Relaxed surfaces of EuBi12Sr11Cu12S36 (Pm)

Miller indices refer to the conventional cell with roughly a = 10.6 Å, b = 12.0 Å, c = 12.9 Å, beta = 90.0°. A slab's termination, or an adsorbate's site, needn't be the most stable one. Unless it was free, the lattice is the bulk crystal's, which may come from another functional.

A (011) slab (24 Bi, 24 Cu, 2 Eu, 72 S and 22 Sr atoms, net moment 14 μB), relaxed in r2SCAN with the first 72 atoms held:
144
Lattice="10.6193 0 0 -0.0012 17.5862 0 0 0 32.4876" pbc="T T F"
Bi 0.222 4.271 12
S 6.403 7.195 12.005
Bi 5.087 13.052 12.003
S 9.542 15.982 12.011
S 10.131 7.025 12.163
S 5.809 15.801 12.178
S 8.058 3.711 12.519
S 7.873 12.498 12.521
Sr 7.559 0.72 12.575
Sr 8.374 9.512 12.573
Cu 8.162 6.055 13.063
Cu 7.78 14.843 13.067
Cu 2.843 5.503 13.575
Cu 2.468 14.281 13.589
Sr 3.062 2.031 14.078
S 2.745 7.843 14.105
Sr 2.247 10.823 14.075
S 2.563 16.627 14.138
S 4.803 4.529 14.478
S 0.503 13.318 14.482
S 1.087 4.354 14.641
Bi 5.528 7.28 14.644
S 4.227 13.14 14.648
Bi 10.4 16.067 14.656
S 9.538 1.112 14.927
Bi 0.222 6.981 14.921
S 6.391 9.908 14.926
Bi 5.087 15.771 14.933
S 5.813 0.933 15.09
S 10.115 9.731 15.094
S 8.058 6.421 15.441
S 7.873 15.212 15.447
Sr 7.557 3.432 15.496
Sr 8.368 12.225 15.496
Cu 8.149 8.766 15.987
Cu 7.777 17.56 15.989
Cu 2.843 8.202 16.498
Cu 2.466 16.997 16.526
S 2.56 1.758 17.049
Sr 3.062 4.742 16.999
Sr 2.247 13.537 17.001
S 2.746 10.548 17.051
S 4.804 7.239 17.402
S 0.51 16.031 17.428
Bi 10.402 1.193 17.574
S 1.088 7.062 17.563
Bi 5.529 9.988 17.571
S 4.215 15.855 17.594
Bi 0.22 9.693 17.845
S 6.391 12.62 17.849
Bi 5.087 0.89 17.854
S 9.538 3.825 17.852
S 5.813 3.649 18.018
S 10.115 12.439 18.013
S 7.869 0.337 18.367
Sr 7.559 6.141 18.419
S 8.055 9.13 18.368
Sr 8.374 14.937 18.421
Cu 7.778 2.681 18.907
Cu 8.149 11.477 18.909
Cu 2.468 2.104 19.429
Cu 2.843 10.924 19.433
Sr 3.059 7.451 19.925
Eu 2.24 16.25 19.919
S 2.564 4.457 19.977
S 2.745 13.284 19.97
S 0.512 1.132 20.325
S 4.804 9.951 20.325
S 4.216 0.954 20.487
Bi 10.401 3.899 20.496
S 1.088 9.777 20.49
Bi 5.528 12.704 20.491
S 2.859 2.534 8.149
S 2.447 11.326 8.141
Cu 2.924 0.268 8.229
Cu 2.393 9.064 8.259
Sr 2.189 5.425 8.408
Sr 3.113 14.21 8.407
S 4.87 16.685 8.531
S 0.45 7.892 8.565
S 4.092 7.709 8.829
S 1.206 16.509 8.764
Bi 5.659 1.693 8.9
Bi 10.274 10.491 8.904
Bi 0.41 1.433 9.102
S 6.422 4.569 9.082
Bi 4.905 10.215 9.113
S 9.51 13.357 9.089
S 10.188 4.3 9.287
S 5.738 13.095 9.294
Cu 8.179 3.2 9.532
Cu 7.749 11.992 9.531
S 8.149 0.913 9.606
Sr 8.471 6.709 9.626
S 7.778 9.708 9.602
Sr 7.463 15.498 9.627
Cu 2.844 2.725 10.495
Cu 2.472 11.483 10.486
S 2.741 5.067 11.235
Eu 2.214 8.01 11.19
S 2.565 13.825 11.24
Sr 3.086 16.797 11.187
S 4.856 1.766 11.381
S 0.461 10.536 11.386
S 1.103 1.573 11.625
Bi 5.658 4.619 11.631
S 4.2 10.34 11.631
Bi 10.273 13.398 11.642
Bi 4.959 3.546 20.861
S 9.525 6.598 20.871
Bi 0.348 12.355 20.855
S 6.415 15.399 20.874
S 5.76 6.399 21.114
S 10.184 15.209 21.097
Sr 8.405 0.163 21.313
S 7.875 3.126 21.26
Sr 7.529 8.956 21.313
S 8.057 11.924 21.254
Cu 7.779 5.452 22.006
Cu 8.158 14.244 21.992
S 2.843 16.048 22.841
Sr 2.149 1.455 22.873
S 2.469 7.252 22.894
Sr 3.155 10.254 22.877
Cu 2.871 13.764 22.931
Cu 2.438 4.966 22.969
S 0.429 3.864 23.208
S 4.878 12.66 23.201
S 4.196 3.598 23.412
Bi 10.21 6.737 23.398
S 1.112 12.402 23.405
Bi 5.703 15.544 23.389
Bi 4.959 6.472 23.596
Bi 0.344 15.263 23.585
S 6.511 0.455 23.735
S 9.414 9.246 23.733
S 10.179 0.272 23.971
S 5.748 9.066 23.967
Sr 8.425 2.747 24.093
Sr 7.504 11.545 24.086
Cu 7.697 7.901 24.271
S 8.184 14.43 24.334
Cu 8.225 16.695 24.268
S 7.758 5.635 24.351

A (011) slab (24 Bi, 24 Cu, 2 Eu, 72 S and 22 Sr atoms, net moment 14 μB), relaxed in r2SCAN with the first 72 atoms held:
144
Lattice="10.6193 0 0 -0.0012 17.5862 0 0 0 32.4764" pbc="T T F"
S 9.538 1.112 11.997
Bi 0.222 6.981 11.99
S 6.391 9.908 11.995
Bi 5.087 15.771 12.002
S 5.813 0.933 12.16
S 10.115 9.731 12.163
S 8.058 6.421 12.51
S 7.873 15.212 12.516
Sr 7.557 3.432 12.565
Sr 8.368 12.225 12.565
Cu 8.149 8.766 13.056
Cu 7.777 17.56 13.059
Cu 2.843 8.202 13.568
Cu 2.466 16.997 13.595
S 2.56 1.758 14.119
Sr 3.062 4.742 14.068
S 2.746 10.548 14.121
Sr 2.247 13.537 14.07
S 4.804 7.239 14.471
S 0.51 16.031 14.497
Bi 10.402 1.193 14.643
S 1.088 7.062 14.632
Bi 5.529 9.988 14.641
S 4.215 15.855 14.663
Bi 5.087 0.89 14.924
S 9.538 3.825 14.922
Bi 0.22 9.693 14.914
S 6.391 12.62 14.919
S 5.813 3.649 15.088
S 10.115 12.439 15.082
S 7.869 0.337 15.436
S 8.055 9.13 15.437
Sr 7.559 6.141 15.488
Sr 8.374 14.937 15.49
Cu 7.778 2.681 15.977
Cu 8.149 11.477 15.978
Cu 2.468 2.104 16.498
Cu 2.843 10.924 16.502
S 2.564 4.457 17.046
Sr 3.059 7.451 16.994
S 2.745 13.284 17.039
Eu 2.24 16.25 16.989
S 0.512 1.132 17.394
S 4.804 9.951 17.395
S 4.216 0.954 17.557
Bi 10.401 3.899 17.565
S 1.088 9.777 17.559
Bi 5.528 12.704 17.561
Bi 5.089 3.6 17.84
S 9.543 6.53 17.848
Bi 0.222 12.406 17.838
S 6.403 15.329 17.843
S 5.811 6.35 18.016
S 10.131 15.16 18
Sr 8.376 0.06 18.411
S 7.874 3.046 18.359
Sr 7.559 8.855 18.413
S 8.058 11.846 18.357
Cu 7.781 5.391 18.905
Cu 8.162 14.19 18.9
Cu 2.469 4.829 19.426
Cu 2.843 13.638 19.412
Sr 2.248 1.371 19.913
Sr 3.062 10.166 19.915
S 2.745 15.978 19.943
S 2.564 7.175 19.976
S 0.504 3.866 20.32
S 4.803 12.664 20.316
S 4.228 3.688 20.485
Bi 10.401 6.616 20.493
S 1.087 12.488 20.479
Bi 5.528 15.414 20.482
S 2.866 5.278 8.135
S 2.457 14.028 8.143
Cu 2.93 3.007 8.215
Cu 2.394 11.759 8.215
Sr 3.118 16.922 8.403
S 4.871 1.821 8.514
Eu 2.19 8.135 8.454
S 0.452 10.588 8.52
S 1.217 1.648 8.744
S 4.101 10.402 8.755
Bi 5.661 4.414 8.886
Bi 10.28 13.189 8.891
Bi 0.412 4.147 9.083
S 6.437 7.28 9.075
Bi 4.903 12.91 9.096
S 9.513 16.07 9.083
S 10.206 7.03 9.276
S 5.739 15.805 9.299
Cu 8.201 5.918 9.522
Cu 7.75 14.703 9.523
Sr 7.462 0.629 9.615
S 8.154 3.634 9.593
Sr 8.473 9.426 9.608
S 7.785 12.419 9.592
Cu 2.847 5.445 10.477
Cu 2.474 14.216 10.488
Sr 3.091 1.929 11.172
S 2.745 7.761 11.224
Sr 2.219 10.726 11.178
S 2.564 16.546 11.238
S 4.859 4.479 11.369
S 0.451 13.266 11.375
S 1.103 4.286 11.606
Bi 5.668 7.328 11.619
S 4.212 13.067 11.62
Bi 10.269 16.118 11.628
S 6.408 0.528 20.862
Bi 4.962 6.267 20.859
S 9.523 9.319 20.864
Bi 0.352 15.068 20.852
S 10.168 0.329 21.106
S 5.762 9.12 21.103
S 8.056 14.64 21.246
Sr 8.398 2.879 21.308
S 7.875 5.843 21.254
Sr 7.53 11.674 21.305
Cu 7.79 8.179 22.003
Cu 8.141 16.972 22.002
S 2.84 1.172 22.886
Sr 2.153 4.171 22.873
S 2.468 9.966 22.887
Sr 3.159 12.963 22.87
Cu 2.437 7.683 22.962
Cu 2.876 16.476 22.968
S 0.43 6.575 23.201
S 4.881 15.37 23.192
Bi 5.713 0.666 23.386
S 4.2 6.318 23.411
Bi 10.22 9.463 23.387
S 1.114 15.11 23.401
Bi 0.342 0.393 23.59
Bi 4.969 9.18 23.588
S 6.512 3.168 23.731
S 9.419 11.963 23.726
S 10.178 2.987 23.966
S 5.754 11.782 23.959
Sr 8.423 5.463 24.088
Sr 7.506 14.256 24.081
Cu 8.229 1.821 24.265
S 7.755 8.351 24.344
Cu 7.703 10.615 24.261
S 8.169 17.143 24.344

A (111) slab (24 Bi, 24 Cu, 2 Eu, 72 S and 22 Sr atoms, net moment 14 μB), relaxed in r2SCAN with the first 80 atoms held:
144
Lattice="15.9945 0 0 7.0497 15.1415 0 0 0 31.8999" pbc="T T F"
S 8.769 10.948 12.23
Bi 6.11 5.374 12.319
S 19.312 11.083 12.475
S 4.137 7.402 12.645
Bi 17.336 13.11 12.804
S 14.671 7.559 12.878
S 9.823 14.67 13.128
S 15.272 14.942 13.139
Cu 2.833 5.512 13.207
Sr 13.956 1.112 13.412
Sr 17.481 8.734 13.442
Cu 14.106 12.919 13.435
S 10.77 5.97 13.569
S 4.264 3.633 13.692
Bi 15.593 5.03 13.652
Bi 10.834 12.07 13.717
S 22.168 13.469 13.689
S 15.652 11.114 13.782
Cu 12.319 4.163 13.928
Sr 8.944 8.361 13.933
Sr 5.421 0.844 13.962
S 11.154 2.146 14.235
S 16.609 2.436 14.248
Cu 7.601 11.586 14.166
S 11.743 9.558 14.492
Bi 9.088 3.984 14.57
S 6.295 9.697 14.726
S 7.127 6.017 14.921
S 17.659 6.148 15.144
Bi 20.319 11.723 15.058
S 12.805 13.281 15.38
S 18.251 13.557 15.393
Cu 5.825 4.126 15.472
Sr 4.472 7.345 15.698
Cu 17.081 11.542 15.69
Sr 7.995 14.864 15.667
S 13.747 4.582 15.825
S 7.245 2.239 15.934
Bi 2.588 3.638 15.912
S 9.153 12.075 15.942
Bi 13.813 10.683 15.969
S 18.643 9.739 16.054
Cu 15.301 2.777 16.188
Sr 11.923 6.974 16.185
Sr 15.451 14.598 16.215
Cu 10.575 10.192 16.427
S 14.13 0.763 16.495
S 3.591 1.038 16.495
S 14.731 8.172 16.737
Bi 12.067 2.6 16.823
S 9.267 8.293 16.987
S 10.082 4.641 17.155
Bi 7.306 10.333 17.313
S 4.669 4.769 17.408
S 15.785 11.894 17.635
Cu 8.786 2.747 17.71
S 21.236 12.167 17.65
Eu 7.456 5.956 17.944
Sr 10.976 13.476 17.919
Cu 20.075 10.148 17.953
S 16.731 3.193 18.082
S 10.219 0.86 18.194
Bi 5.567 2.256 18.164
Bi 16.795 9.298 18.227
S 12.133 10.687 18.195
S 5.64 8.329 18.304
Cu 2.291 1.385 18.439
Sr 14.91 5.587 18.435
Sr 18.435 13.213 18.469
Cu 13.565 8.81 18.674
S 8.169 14.512 18.741
S 13.627 14.789 18.753
S 17.713 6.784 18.991
Bi 15.054 1.209 19.081
S 12.262 6.919 19.237
S 13.082 3.238 19.407
S 7.62 3.395 19.64
Bi 10.286 8.946 19.566
S 18.767 10.506 19.89
S 8.221 10.778 19.901
S 18.796 13.45 7.77
S 4.845 8.807 9.135
Cu 17.108 14.163 9.084
Bi 20.555 14.581 9.138
S 9.054 1.022 9.209
Sr 7.827 3.65 9.247
Sr 18.84 11.068 9.499
S 10.587 4.819 9.717
S 5.339 4.988 9.688
Cu 6.174 7.098 9.793
S 21.712 12.405 9.891
Bi 19.22 7.057 10.145
S 17.097 8.738 10.336
S 16.308 12.385 10.326
Bi 14.38 14.696 10.615
S 15.851 0.922 10.935
S 5.198 1.115 10.881
Sr 10.755 2.272 11.291
Bi 12.288 5.981 11.325
Cu 16.168 6.916 11.34
S 7.839 7.269 11.342
Eu 14.654 10.195 11.327
S 17.293 4.976 11.482
Bi 7.746 13.739 11.526
S 19.275 14.848 11.457
Cu 9.376 5.498 11.566
S 12.646 12.295 11.633
Cu 11.53 14.246 11.569
Sr 6.067 9.772 11.669
Sr 2.376 2.258 11.753
S 13.491 3.817 11.889
Cu 20.654 12.932 11.941
S 8.106 3.454 12.095
Cu 11.743 1.385 19.94
Sr 14.021 12.067 20.126
S 3.763 1.997 20.237
Sr 10.335 4.541 20.202
Cu 4.866 0.05 20.316
Cu 6.929 8.75 20.334
Bi 8.648 0.583 20.357
S 15.091 9.35 20.4
S 20.162 14.603 20.43
S 8.546 7.023 20.502
Cu 16.211 7.41 20.541
Bi 3.996 8.337 20.517
Sr 17.759 4.126 20.598
Sr 5.607 12.017 20.605
S 11.204 13.183 20.987
S 16.532 13.409 20.952
Bi 9.059 14.711 21.272
S 15.273 5.598 21.549
S 16.07 1.898 21.566
Bi 13.145 7.268 21.745
S 10.682 1.91 21.99
Cu 10.187 7.19 22.078
S 11 9.301 22.228
S 5.691 9.458 22.168
Sr 13.55 3.24 22.385
S 11.542 5.501 22.741
Sr 8.458 10.543 22.714
S 7.335 13.247 22.679
Cu 15.28 0.112 22.803
Bi 18.884 14.874 22.75
S 13.597 0.854 24.117

A (11-1) slab (24 Bi, 24 Cu, 2 Eu, 72 S and 22 Sr atoms, net moment 14 μB), relaxed in r2SCAN with the first 81 atoms held:
144
Lattice="15.9945 0 0 -7.0513 15.1424 0 0 0 31.8866" pbc="T T F"
S 4.669 15.03 11.975
S 5.243 7.597 12.238
Bi 2.588 13.185 12.312
S -0.209 7.461 12.475
S 0.614 11.158 12.636
Bi -2.18 5.428 12.807
S -4.841 11.016 12.89
S 11.744 3.603 13.147
S 6.296 3.874 13.129
Cu -0.694 13.044 13.205
Sr 1.488 2.294 13.41
Sr -2.038 9.815 13.443
Cu 10.576 5.616 13.451
S 7.245 12.575 13.571
Bi -3.927 13.532 13.649
S 2.649 5.08 13.689
Bi 7.307 6.471 13.725
S 0.736 14.922 13.685
S 12.134 7.418 13.805
Sr 5.421 10.186 13.93
Cu 8.786 14.39 13.916
Sr 8.945 2.565 13.965
S 4.138 0.984 14.242
S 14.672 1.262 14.206
Cu 4.081 6.959 14.177
S 8.222 8.982 14.491
Bi 5.567 14.574 14.559
S 2.774 8.85 14.729
S 3.591 12.536 14.896
Bi 0.801 6.822 15.06
S -1.864 12.412 15.142
S -1.262 4.984 15.395
S 9.268 5.262 15.4
Cu 2.291 14.428 15.461
Sr 4.472 3.684 15.667
Cu -2.429 7.001 15.697
Sr 0.945 11.205 15.699
S -5.775 13.973 15.819
S 10.771 1.165 15.936
Bi -0.94 14.922 15.907
S 5.641 6.454 15.96
Bi 10.287 7.859 15.977
S -0.876 8.81 16.054
Cu 2.834 0.636 16.182
Sr 11.924 3.952 16.217
Sr 8.401 11.574 16.183
Cu 7.056 8.336 16.431
S 7.128 2.393 16.503
S 1.666 2.651 16.486
S -4.794 10.372 16.743
Bi 15.594 0.816 16.813
S 5.755 10.236 16.983
S 6.578 13.927 17.154
Bi 3.784 8.206 17.316
S 1.119 13.792 17.395
S 1.719 6.373 17.649
S 12.262 6.653 17.639
Cu 12.319 0.672 17.712
Eu 7.457 5.065 17.917
Cu 0.552 8.389 17.95
Sr 3.926 12.591 17.951
S 4.264 0.223 18.078
Bi 9.089 1.165 18.161
S 13.748 2.555 18.191
S 8.603 7.834 18.199
Bi -2.725 9.248 18.23
S 2.104 10.195 18.313
Cu 5.826 2.034 18.439
Sr -4.609 12.964 18.433
Sr -1.083 5.337 18.467
S 10.083 3.769 18.737
S 4.67 4.053 18.736
Cu 10.031 9.73 18.676
S -1.808 11.762 19
Bi 2.589 2.208 19.073
S 8.735 11.626 19.236
S 0.615 0.181 19.397
Bi 6.764 9.593 19.568
S 11.154 0.039 19.651
S 4.693 7.767 19.908
S -0.755 8.039 19.89
S -0.724 5.083 7.768
Bi 1.024 3.943 9.142
Cu 13.603 4.347 9.102
S 1.326 9.736 9.135
Sr 4.367 14.82 9.165
S 12.637 2.327 9.257
Sr -0.68 7.47 9.497
S 1.84 13.554 9.659
S 7.135 13.731 9.662
Cu 2.664 11.443 9.788
S 2.178 6.123 9.902
Bi -0.284 11.501 10.13
S 12.795 6.13 10.324
S -2.405 9.826 10.335
Bi 10.875 3.804 10.617
S 8.731 2.263 10.888
S 3.381 2.484 10.931
Eu 14.311 1.063 11.294
Sr 11.102 8.359 11.297
S 4.326 11.285 11.338
Cu -3.342 11.644 11.343
Bi 8.804 12.558 11.293
S -0.268 3.651 11.457
Bi 4.218 4.806 11.524
Cu 5.953 13.016 11.531
S -2.22 13.582 11.476
Cu 8.011 4.268 11.563
S 9.11 6.218 11.649
Sr 5.904 1.156 11.748
Sr 2.544 8.773 11.668
Cu 1.105 5.59 11.941
S -6.039 14.744 11.875
Cu -0.732 2.026 19.935
Sr 10.499 6.48 20.125
S 7.288 1.408 20.243
Sr 6.801 14.004 20.21
Cu 8.374 3.361 20.294
Bi 12.168 2.827 20.353
S 0.64 3.945 20.43
S 11.564 9.198 20.399
Cu 3.404 9.782 20.353
Bi 0.475 10.205 20.502
Cu -3.317 11.14 20.544
S 5.027 11.5 20.542
Sr 2.084 6.523 20.609
Sr -1.765 14.43 20.595
S 7.663 5.384 20.922
S 13.009 5.147 20.953
Bi 5.535 3.841 21.266
S -4.248 12.959 21.544
S 3.599 1.52 21.558
Bi 9.622 11.281 21.745
S 14.195 1.499 21.982
Cu 6.684 11.342 22.097
S 2.146 9.082 22.174
S 7.493 9.228 22.229
Sr 1.079 0.176 22.378
Bi -0.646 3.678 22.745
S 3.817 5.308 22.683
Sr 4.93 8.021 22.719
S 8.022 13.05 22.745
Cu 2.809 3.305 22.801
S 1.122 2.559 24.109

A (110) slab (24 Bi, 24 Cu, 2 Eu, 72 S and 22 Sr atoms, net moment 14 μB), relaxed in r2SCAN with the first 98 atoms held:
144
Lattice="12.8926 0 0 0.001 15.9945 0 0 0 35.0169" pbc="T T F"
Bi 9.88 7.451 12.046
Bi 3.423 15.738 12.381
Sr 0.031 2.578 12.573
S 11.387 15.917 12.608
S 11.615 5.385 12.729
Cu 9.287 10.726 12.735
S 8.711 2.786 12.812
S 4.187 10.91 12.946
Cu 3.601 2.969 13.023
S 1.281 8.313 13.024
Sr 12.864 11.121 13.182
S 1.515 13.777 13.174
Bi 9.471 13.956 13.376
Bi 3.021 6.249 13.702
S 7.984 6.436 13.912
Sr 6.418 9.088 13.896
Cu 10.064 1.225 14.068
S 10.639 9.298 14.13
S 7.731 11.891 14.054
S 2.236 1.41 14.276
Cu 2.84 9.479 14.339
S 5.159 14.822 14.351
Sr 6.478 1.629 14.504
S 4.921 4.277 14.484
Bi 9.88 4.462 14.699
Bi 3.423 12.758 15.027
S 11.387 12.963 15.232
Eu 0.028 15.588 15.213
S 11.627 2.381 15.38
Cu 9.292 7.744 15.386
S 8.701 15.8 15.452
S 4.192 7.926 15.591
S 1.281 5.331 15.671
Cu 3.592 15.988 15.664
Sr 12.863 8.134 15.825
S 1.525 10.782 15.81
Bi 9.475 10.977 16.019
Bi 3.016 3.266 16.349
Sr 6.418 6.105 16.544
S 7.972 3.459 16.559
S 7.738 8.914 16.704
Cu 10.065 14.258 16.698
S 10.639 6.313 16.78
S 2.237 14.442 16.906
Cu 2.84 6.499 16.985
S 5.162 11.844 16.997
S 4.92 1.295 17.13
Sr 6.479 14.643 17.15
Bi 9.884 1.483 17.341
Bi 3.424 9.775 17.673
S 11.373 9.963 17.885
Sr 0.032 12.613 17.864
Cu 9.287 4.758 18.033
S 11.628 15.424 18.001
S 8.712 12.825 18.099
S 4.187 4.946 18.241
S 1.284 2.357 18.326
Cu 3.602 13.013 18.306
Sr 12.864 5.156 18.478
S 1.525 7.805 18.453
Bi 9.475 7.99 18.671
Bi 3.016 0.287 18.994
S 7.972 0.472 19.211
Sr 6.416 3.124 19.189
S 7.731 5.931 19.346
S 10.638 3.33 19.422
Cu 10.059 11.268 19.354
Cu 2.838 3.525 19.641
S 5.162 8.858 19.647
S 2.258 11.452 19.562
Sr 6.482 11.659 19.796
S 4.922 14.31 19.777
Bi 9.881 14.501 19.987
Bi 3.423 6.794 20.322
S 11.387 6.973 20.549
Sr 0.032 9.628 20.514
Cu 9.287 1.782 20.676
S 11.616 12.435 20.67
S 8.712 9.837 20.753
S 4.187 1.966 20.887
Cu 3.602 10.02 20.964
S 1.282 15.363 20.965
Sr 12.864 2.177 21.123
S 1.515 4.833 21.115
Bi 9.471 5.012 21.317
Bi 3.022 13.3 21.643
Sr 6.418 0.144 21.837
S 7.985 13.486 21.853
S 7.731 2.947 21.995
Cu 10.065 8.275 22.009
S 10.639 0.354 22.071
S 2.237 8.46 22.217
Cu 2.84 0.535 22.28
S 5.159 5.878 22.292
Sr 6.479 8.679 22.445
S 4.922 11.327 22.425
Bi 9.881 11.512 22.64
Bi 3.423 3.814 22.968
S 1.015 14.189 7.909
Bi 2.662 12.379 8.49
S 5.304 4.836 9.095
S 4.948 10.117 9.217
Cu 2.535 14.891 9.387
Sr 6.583 7.638 9.494
Bi 3.614 2.884 9.856
S 8.84 5.855 10.225
S 1.23 11.315 10.365
S 4.396 13.994 10.369
S 1.653 0.712 10.497
Cu 3.913 5.541 10.658
Sr 12.608 14.24 10.67
Bi 3.245 9.321 11.046
Sr 6.406 11.814 11.171
S 7.994 9.373 11.342
Cu 2.71 12.779 11.341
S 5.201 1.852 11.613
S 2.222 4.377 11.592
S 10.51 12.349 11.561
Cu 9.811 4.445 11.729
S 4.897 7.256 11.846
Sr 6.665 4.593 11.862
Eu 0.226 6.665 23.139
S 11.364 4.019 23.161
Cu 3.354 6.816 23.287
S 8.67 6.878 23.428
S 11.681 9.395 23.401
S 4.065 14.904 23.452
S 1.552 1.886 23.68
Cu 9.169 14.478 23.683
Sr 12.848 15.445 23.85
Bi 9.696 1.952 23.969
Cu 10.388 5.738 24.338
Sr 6.166 13.011 24.343
S 8.11 10.547 24.52
S 10.853 13.261 24.66
S 7.688 15.953 24.652
S 2.343 5.424 24.766
Bi 10.08 8.382 25.151
Sr 0.131 3.621 25.52
Cu 8.984 12.367 25.629
S 11.392 1.147 25.803
S 11.817 6.455 25.867
Bi 9.116 14.881 26.524
S 7.46 13.074 27.102
